Relaxed point defects in Cu2CdIn2Se5 (Cm)

Each is one defect in a periodic cell, named by the atoms that it adds and removes. Nearby atoms may have rearranged, and its site needn't be the most stable one. Unless it was free, the lattice is the bulk crystal's, which may come from another functional.

Cd in place of one Se atom (Cd6Cu10In10Se24, charge +1, atomic moments summing to 0.6 μB), relaxed in r2SCAN+rVV10:
50
Lattice="-1.5696 8.2784 5.6109 9.2012 2.0696 5.6137 3.1391 4.1392 -11.2219" pbc="T T T"
In 4.279 6.265 -7.843
In 8.176 6.225 -6.707
Se 5.79 6.17 -5.69
Cu 1.577 4.138 -5.588
Cu 12.249 6.608 -5.312
Se 9.989 6.16 -4.842
Cu 5.396 4.109 -4.521
Cu 5.419 8.246 -4.543
Se 3.121 4.145 -3.755
Se 3.146 8.317 -3.755
Se 3.147 12.398 -3.744
Cd 9.517 8.318 -3.331
Se 6.934 8.249 -2.653
Se 6.852 12.42 -2.663
Se 6.912 4.116 -2.62
In 2.718 2.054 -2.229
In 2.669 6.2 -2.209
In 2.639 10.352 -2.158
Se 11.084 8.219 -1.253
In 6.608 10.336 -1.091
In 6.635 6.197 -1.031
Cd 10.749 12.414 -0.793
Se 4.218 2.087 -0.064
Se 4.223 6.225 -0.085
Se 4.226 10.321 -0.069
Cu 0.097 4.152 0.003
Cu 0.052 8.274 0.03
Cu 10.674 9.944 0.272
Se 8.48 6.21 0.769
Se 8.414 10.364 0.785
Cu 3.825 4.166 1.092
Cu 3.832 8.26 1.118
Se 1.564 4.201 1.888
Se 1.568 8.253 1.884
Cd 7.953 4.111 2.291
Cd 7.967 8.246 2.362
Cd 7.932 12.409 2.41
Se 5.371 4.164 2.966
Se 5.374 8.29 2.991
In 0.961 6.246 3.523
Se 9.521 4.182 4.378
Se 9.519 8.294 4.444
Se 9.489 12.409 4.473
In 5.094 6.224 4.59
In 5.07 10.334 4.612
Se 2.712 6.176 5.552
Se 6.981 6.228 6.369
Se 6.939 10.298 6.402
Cu 2.262 8.262 6.616
Cd 6.319 8.241 7.953
